Relaxed surfaces of Ti2MoIn (P4/mmm)

Miller indices refer to the conventional cell with roughly a = 3.3 Å, c = 6.5 Å. A slab's termination, or an adsorbate's site, needn't be the most stable one. Unless it was free, the lattice is the bulk crystal's, which may come from another functional.

A (001) slab with In beyond the crystal's formula (In3Mo2Ti4), relaxed in r2SCAN:
9
Lattice="3.2944 0 0 0 3.2944 0 0 0 27.5174" pbc="T T F"
In 1.647 1.647 7.37
Ti 0 0 9.105
Mo 1.647 1.647 10.553
Ti 0 0 11.94
In 1.647 1.647 13.759
Ti 0 0 15.577
Mo 1.647 1.647 16.964
Ti 0 0 18.412
In 1.647 1.647 20.148

A (001) slab with In3 beyond the crystal's formula (In4MoTi2), relaxed in r2SCAN:
7
Lattice="3.2944 0 0 0 3.2944 0 0 0 24.7116" pbc="T T F"
In 0 0 6.809
In 1.647 1.647 9.148
Ti 0 0 10.964
Mo 1.647 1.647 12.356
Ti 0 0 13.748
In 1.647 1.647 15.564
In 0 0 17.903

A (001) slab with Ti2 beyond the crystal's formula (In4Mo4Ti10), relaxed in r2SCAN:
18
Lattice="4.6589 0 0 0 4.6589 0 0 0 27.5174" pbc="T T F"
In 0 2.329 7.405
Ti 2.329 0 7.471
Ti 0 0 9.104
Ti 2.329 2.329 9.104
Mo 2.329 0 10.466
Mo 0 2.329 10.626
Ti 0 0 11.938
Ti 2.329 2.329 11.938
In 2.329 0 13.759
In 0 2.329 13.759
Ti 0 0 15.579
Ti 2.329 2.329 15.579
Mo 0 2.329 16.891
Mo 2.329 0 17.051
Ti 0 0 18.413
Ti 2.329 2.329 18.413
Ti 2.329 0 20.046
In 0 2.329 20.113

A (001) slab with MoTi2 beyond the crystal's formula (InMo2Ti4), relaxed in r2SCAN:
7
Lattice="3.2944 0 0 0 3.2944 0 0 0 23.9145" pbc="T T F"
Ti 0 0 7.345
Mo 1.647 1.647 8.715
Ti 0 0 10.139
In 1.647 1.647 11.957
Ti 0 0 13.775
Mo 1.647 1.647 15.199
Ti 0 0 16.57
